Relaxed crystal structures

Nd5Mg2 (C2/c), relaxed in r2SCAN:
{"group": "C2/c", "cell": {"a": 15.955, "b": 6.097, "c": 9.28, "beta": 96.38}, "sites": [["Nd", "4e", 0, 0.1913, 0.25], ["Nd", "8f", 0.1351, 0.1974, 0.9636], ["Nd", "8f", 0.2258, 0.3364, 0.3254], ["Mg", "8f", 0.0702, 0.3198, 0.6084]]}

Ba2Au3 (Cmcm), relaxed in r2SCAN:
{"group": "Cmcm", "cell": {"a": 4.338, "b": 29.877, "c": 4.765}, "sites": [["Ba", "4c", 0, 0.0692, 0.25], ["Ba", "4c", 0, 0.7989, 0.25], ["Au", "4c", 0, 0.3828, 0.25], ["Au", "4c", 0, 0.476, 0.25], ["Au", "4c", 0, 0.6768, 0.25]]}

Sc3Ir2 (P-3m1), relaxed in r2SCAN:
{"group": "P-3m1", "cell": {"a": 4.481, "c": 5.605}, "sites": [["Sc", "1a", 0, 0, 0], ["Sc", "2d", "1/3", "2/3", 0.3404], ["Ir", "2d", "1/3", "2/3", 0.8346]]}

Sc3Ir2 (I4/mmm), relaxed in r2SCAN:
{"group": "I4/mmm", "cell": {"a": 3.128, "c": 19.38}, "sites": [["Sc", "2a", 0, 0, 0], ["Sc", "4e", 0, 0, 0.1723], ["Ir", "4e", 0, 0, 0.411]]}

Ti2B3 (Cmcm), relaxed in r2SCAN:
{"group": "Cmcm", "cell": {"a": 3.24, "b": 18.99, "c": 3.031}, "sites": [["Ti", "4c", 0, 0.0689, 0.25], ["Ti", "4c", 0, 0.796, 0.25], ["B", "4c", 0, 0.3845, 0.25], ["B", "4c", 0, 0.4769, 0.25], ["B", "4c", 0, 0.6638, 0.25]]}

Pd6S (P-31c), relaxed in r2SCAN:
{"group": "P-31c", "cell": {"a": 5.083, "c": 9.59}, "sites": [["Pd", "12i", 0.0308, 0.3374, 0.6163], ["S", "2c", "1/3", "2/3", 0.25]]}

Pd6S (P21/c), relaxed in r2SCAN:
{"group": "P2_1/c", "cell": {"a": 5.633, "b": 9.657, "c": 8.333, "beta": 110.18}, "sites": [["Pd", "4e", 0.1369, 0.4176, 0.2533], ["Pd", "4e", 0.622, 0.4207, 0.249], ["Pd", "4e", 0.0432, 0.1339, 0.0679], ["Pd", "4e", 0.5299, 0.1315, 0.0667], ["Pd", "4e", 0.2223, 0.1322, 0.4377], ["Pd", "4e", 0.7057, 0.133, 0.4313], ["S", "4e", 0.1236, 0.7381, 0.2484]]}

Co24Pt5 (I4/m), relaxed in r2SCAN:
{"group": "I4/m", "cell": {"a": 13.798, "c": 3.576}, "sites": [["Pt", "2a", 0, 0, 0], ["Pt", "8h", 0.138, 0.3447, 0], ["Co", "8h", 0.0331, 0.5826, 0], ["Co", "8h", 0.0686, 0.1723, 0], ["Co", "8h", 0.1018, 0.7631, 0], ["Co", "8h", 0.2122, 0.5157, 0], ["Co", "8h", 0.2802, 0.6874, 0], ["Co", "8h", 0.3762, 0.4464, 0]]}

Co24Pt5 (I-43m), relaxed in PBEsol:
{"group": "I-43m", "cell": {"a": 8.69}, "sites": [["Co", "24g", 0.0915, 0.0915, 0.2841], ["Co", "24g", 0.1417, 0.1417, 0.5331], ["Pt", "2a", 0, 0, 0], ["Pt", "8c", 0.3162, 0.3162, 0.3162]]}
